Relaxed structures: P-3m1 CaZn2P2(0001) on F-43m AlAs(111)A

4 cells of CaZn2P2(0001) on 4 of AlAs(111)A, with [2-1-10] along [10-1]; the film is strained by +0.1% and +0.1% in the plane and +0.1% along its normal. The learned potential PET-MAD placed the film on the substrate, for up to three pairs of terminations. DFT then relaxed up to 6 Å on each side of the interface, with the rest of the substrate held and the rest of the film rigid, and the same atoms of each slab alone.

The interface (28 Al, 28 As, 16 Ca, 32 P and 32 Zn atoms), relaxed in r2SCAN+rVV10:
136
Lattice="8.0146 0 0 4.0073 6.9409 0 0 0 61.44" pbc="T T F"
Al 8.012 4.636 6.616
As 4.006 2.316 7.38
As 8.014 2.434 7.613
As 6.104 5.73 7.616
As 9.919 5.732 7.614
Al 8.009 0.007 8.117
Al 4.006 0.179 8.502
Al 2.153 3.388 8.499
Al 5.858 3.384 8.499
As 0 0 10.694
As 4.008 0.005 10.927
As 2.009 3.467 10.925
As 6.006 3.466 10.925
Al 2.004 1.157 11.674
Al 6.011 1.157 11.674
Al 4.007 4.627 11.674
Al 8.015 4.627 11.674
As 2.004 1.157 14.128
As 6.011 1.157 14.128
As 4.007 4.627 14.128
As 8.015 4.627 14.128
Al 4.007 2.314 14.946
Al 8.015 2.314 14.946
Al 6.011 5.784 14.946
Al 10.018 5.784 14.946
As 4.007 2.314 17.4
As 8.015 2.314 17.4
As 6.011 5.784 17.4
As 10.018 5.784 17.4
Al 0 0 18.218
Al 4.007 0 18.218
Al 2.004 3.47 18.218
Al 6.011 3.47 18.218
As 0 0 20.672
As 4.007 0 20.672
As 2.004 3.47 20.672
As 6.011 3.47 20.672
Al 2.004 1.157 21.49
Al 6.011 1.157 21.49
Al 4.007 4.627 21.49
Al 8.015 4.627 21.49
As 2.001 1.16 23.946
As 6.032 1.161 23.946
As 4.015 4.63 23.939
As 8.023 4.628 23.939
Al 4.018 2.311 24.723
Al 8.026 2.327 24.795
Al 6.022 5.786 24.75
Al 10.026 5.785 24.753
As 4.026 2.309 27.185
As 5.982 5.812 27.194
As 10.077 5.807 27.198
As 8.032 2.34 27.254
Al 8.032 6.897 27.884
Al 2.047 3.513 27.988
Al 6.008 3.518 27.985
Zn 0.014 0.011 28.057
Zn 1.911 1.131 30.126
Zn 6.152 1.124 30.123
Zn 8.043 4.481 30.157
P 8.04 6.893 30.338
P 2.1 3.449 30.399
P 5.978 3.438 30.396
P 4.031 6.809 30.511
Ca 4.033 2.322 32.218
Ca 5.971 5.697 32.228
Ca 10.106 5.7 32.236
Ca 8.041 2.248 32.279
P 2.037 1.099 34.019
P 6.025 1.1 34.019
P 8.037 4.579 34.01
P 4.031 4.568 34.05
Zn 2.03 3.417 34.724
Zn 6.037 3.417 34.724
Zn 4.034 6.887 34.724
Zn 8.041 6.887 34.724
Zn 2.03 1.103 36.533
Zn 6.037 1.103 36.533
Zn 4.034 4.573 36.533
Zn 8.041 4.573 36.533
P 2.03 3.417 37.239
P 6.037 3.417 37.239
P 4.034 6.887 37.239
P 8.041 6.887 37.239
Ca 4.034 2.26 39.026
Ca 8.041 2.26 39.026
Ca 6.037 5.73 39.026
Ca 10.044 5.73 39.026
P 2.03 1.103 40.814
P 6.037 1.103 40.814
P 4.034 4.573 40.814
P 8.041 4.573 40.814
Zn 2.03 3.417 41.519
Zn 6.037 3.417 41.519
Zn 4.034 6.887 41.519
Zn 8.041 6.887 41.519
Zn 2.03 1.103 43.328
Zn 6.037 1.103 43.328
Zn 4.034 4.573 43.328
Zn 8.041 4.573 43.328
P 2.03 3.417 44.033
P 6.037 3.417 44.033
P 4.034 6.887 44.033
P 8.041 6.887 44.033
Ca 4.034 2.26 45.821
Ca 8.041 2.26 45.821
Ca 6.037 5.73 45.821
Ca 10.044 5.73 45.821
P 2.03 1.103 47.609
P 6.037 1.103 47.609
P 4.034 4.573 47.609
P 8.041 4.573 47.609
Zn 2.03 3.417 48.314
Zn 6.037 3.417 48.314
Zn 4.034 6.887 48.314
Zn 8.041 6.887 48.314
Zn 2.03 1.103 50.123
Zn 6.037 1.103 50.123
Zn 4.034 4.573 50.123
Zn 8.041 4.573 50.123
P 2.03 3.416 50.818
P 6.037 3.416 50.818
P 4.033 6.886 50.818
P 8.041 6.886 50.818
Ca 4.033 2.26 52.587
Ca 8.04 2.26 52.587
Ca 6.036 5.73 52.587
Ca 10.044 5.73 52.587
P 2.027 1.103 54.499
P 6.035 1.103 54.499
P 4.031 4.573 54.499
P 8.038 4.573 54.499
Zn 2.028 3.417 54.854
Zn 6.036 3.417 54.854
Zn 4.032 6.888 54.854
Zn 8.039 6.888 54.854

The strained slab of P-3m1 CaZn2P2(0001) alone (16 Ca, 32 P and 32 Zn atoms), relaxed in r2SCAN+rVV10:
80
Lattice="8.0146 0 0 4.0073 6.9409 0 0 0 38.4" pbc="T T F"
Zn 2.036 1.111 6.757
Zn 6.044 1.111 6.757
Zn 4.04 4.582 6.757
Zn 8.047 4.582 6.757
P 2.041 3.427 7.106
P 6.048 3.427 7.106
P 4.044 6.897 7.106
P 8.052 6.897 7.106
Ca 4.039 2.267 9.012
Ca 8.047 2.267 9.012
Ca 6.043 5.737 9.012
Ca 10.05 5.737 9.012
P 2.033 1.109 10.798
P 6.04 1.109 10.798
P 4.037 4.579 10.798
P 8.044 4.579 10.798
Zn 2.037 3.424 11.5
Zn 6.044 3.424 11.5
Zn 4.04 6.895 11.5
Zn 8.048 6.895 11.5
Zn 2.037 1.111 13.309
Zn 6.044 1.111 13.309
Zn 4.04 4.581 13.309
Zn 8.048 4.581 13.309
P 2.037 3.424 14.014
P 6.044 3.424 14.014
P 4.04 6.895 14.014
P 8.048 6.895 14.014
Ca 4.04 2.268 15.802
Ca 8.048 2.268 15.802
Ca 6.044 5.738 15.802
Ca 10.051 5.738 15.802
P 2.037 1.111 17.59
P 6.044 1.111 17.59
P 4.04 4.581 17.59
P 8.048 4.581 17.59
Zn 2.037 3.424 18.295
Zn 6.044 3.424 18.295
Zn 4.04 6.895 18.295
Zn 8.048 6.895 18.295
Zn 2.037 1.111 20.104
Zn 6.044 1.111 20.104
Zn 4.04 4.581 20.104
Zn 8.048 4.581 20.104
P 2.037 3.424 20.809
P 6.044 3.424 20.809
P 4.04 6.895 20.809
P 8.048 6.895 20.809
Ca 4.04 2.268 22.597
Ca 8.048 2.268 22.597
Ca 6.044 5.738 22.597
Ca 10.051 5.738 22.597
P 2.037 1.111 24.385
P 6.044 1.111 24.385
P 4.04 4.581 24.385
P 8.048 4.581 24.385
Zn 2.037 3.424 25.09
Zn 6.044 3.424 25.09
Zn 4.04 6.895 25.09
Zn 8.048 6.895 25.09
Zn 2.037 1.111 26.899
Zn 6.044 1.111 26.899
Zn 4.04 4.581 26.899
Zn 8.048 4.581 26.899
P 2.037 3.424 27.594
P 6.044 3.424 27.594
P 4.04 6.894 27.594
P 8.047 6.894 27.594
Ca 4.04 2.267 29.363
Ca 8.047 2.267 29.363
Ca 6.043 5.738 29.363
Ca 10.05 5.738 29.363
P 2.034 1.111 31.275
P 6.041 1.111 31.275
P 4.038 4.581 31.275
P 8.045 4.581 31.275
Zn 2.035 3.425 31.63
Zn 6.043 3.425 31.63
Zn 4.039 6.896 31.63
Zn 8.046 6.896 31.63

The interface (28 Al, 28 As, 16 Ca, 32 P and 32 Zn atoms), relaxed in r2SCAN+rVV10:
136
Lattice="8.0146 0 0 4.0073 6.9409 0 0 0 61.44" pbc="T T F"
As 4.052 2.343 6.617
As 7.966 2.342 6.618
As 6.01 5.733 6.617
Al 0.438 0.255 7.696
Al 3.571 0.254 7.696
Al 2.001 2.975 7.693
Al 6.008 3.475 7.667
As 6.01 3.473 10.129
As 10.016 3.497 10.098
As 8.032 6.933 10.101
As 12.004 6.933 10.102
Al 2.002 1.162 10.923
Al 6.01 1.178 10.916
Al 4.021 4.622 10.917
Al 7.997 4.621 10.917
As 2.004 1.157 13.38
As 6.011 1.157 13.38
As 4.007 4.627 13.38
As 8.015 4.627 13.38
Al 4.007 2.314 14.198
Al 8.015 2.314 14.198
Al 6.011 5.784 14.198
Al 10.018 5.784 14.198
As 4.007 2.314 16.652
As 8.015 2.314 16.652
As 6.011 5.784 16.652
As 10.018 5.784 16.652
Al 0 0 17.47
Al 4.007 0 17.47
Al 2.004 3.47 17.47
Al 6.011 3.47 17.47
As 0 0 19.924
As 4.007 0 19.924
As 2.004 3.47 19.924
As 6.011 3.47 19.924
Al 2.004 1.157 20.742
Al 6.011 1.157 20.742
Al 4.007 4.627 20.742
Al 8.015 4.627 20.742
As 2.004 1.157 23.196
As 6.011 1.157 23.196
As 4.007 4.627 23.196
As 8.015 4.627 23.196
Al 8.015 2.337 23.999
Al 6.031 5.773 23.979
Al 9.999 5.771 23.985
Al 4.009 2.315 24.074
As 9.97 5.745 26.429
As 6.053 5.762 26.418
As 8.012 2.486 26.469
As 4.015 2.291 26.597
Al 8.007 0.123 26.826
Al 8.015 6.898 27.431
Al 2.044 3.459 27.486
Al 5.981 3.483 27.489
As 4.06 6.053 28.984
P 1.987 3.086 29.942
P 6.084 3.081 29.941
P 8.049 6.679 29.893
Zn 6.114 5.418 30.048
Zn 9.995 5.429 30.015
Zn 8.046 1.781 30.062
Zn 4.036 2.042 30.452
P 4.015 6.657 31.232
Ca 8.039 4.241 32.281
Ca 2.176 0.859 32.447
Ca 5.891 0.878 32.468
Ca 4.057 4.192 32.462
P 8.051 1.98 34.157
P 6.073 5.426 34.169
P 10.031 5.426 34.167
P 4.039 1.977 34.312
Zn 2.035 3.122 34.906
Zn 6.042 3.122 34.906
Zn 4.039 6.592 34.906
Zn 8.046 6.592 34.906
Zn 4.039 1.965 36.715
Zn 8.046 1.965 36.715
Zn 6.042 5.435 36.715
Zn 10.05 5.435 36.715
P 2.035 3.122 37.42
P 6.042 3.122 37.42
P 4.039 6.592 37.42
P 8.046 6.592 37.42
Ca 2.035 0.808 39.208
Ca 6.042 0.808 39.208
Ca 4.039 4.279 39.208
Ca 8.046 4.279 39.208
P 4.039 1.965 40.995
P 8.046 1.965 40.995
P 6.042 5.435 40.995
P 10.05 5.435 40.995
Zn 2.035 3.122 41.7
Zn 6.042 3.122 41.7
Zn 4.039 6.592 41.7
Zn 8.046 6.592 41.7
Zn 4.039 1.965 43.51
Zn 8.046 1.965 43.51
Zn 6.042 5.435 43.51
Zn 10.05 5.435 43.51
P 2.035 3.122 44.215
P 6.042 3.122 44.215
P 4.039 6.592 44.215
P 8.046 6.592 44.215
Ca 2.035 0.808 46.002
Ca 6.042 0.808 46.002
Ca 4.039 4.279 46.002
Ca 8.046 4.279 46.002
P 4.039 1.965 47.79
P 8.046 1.965 47.79
P 6.042 5.435 47.79
P 10.05 5.435 47.79
Zn 2.035 3.122 48.495
Zn 6.042 3.122 48.495
Zn 4.039 6.592 48.495
Zn 8.046 6.592 48.495
Zn 4.039 1.965 50.305
Zn 8.046 1.965 50.305
Zn 6.042 5.435 50.305
Zn 10.05 5.435 50.305
P 2.035 3.122 51
P 6.042 3.122 51
P 4.039 6.593 51
P 8.046 6.593 51
Ca 2.034 0.808 52.769
Ca 6.042 0.808 52.769
Ca 4.038 4.279 52.769
Ca 8.045 4.279 52.769
P 4.036 1.965 54.68
P 8.043 1.965 54.68
P 6.04 5.435 54.68
P 10.047 5.435 54.68
Zn 2.034 3.121 55.035
Zn 6.041 3.121 55.035
Zn 4.037 6.591 55.035
Zn 8.044 6.591 55.035
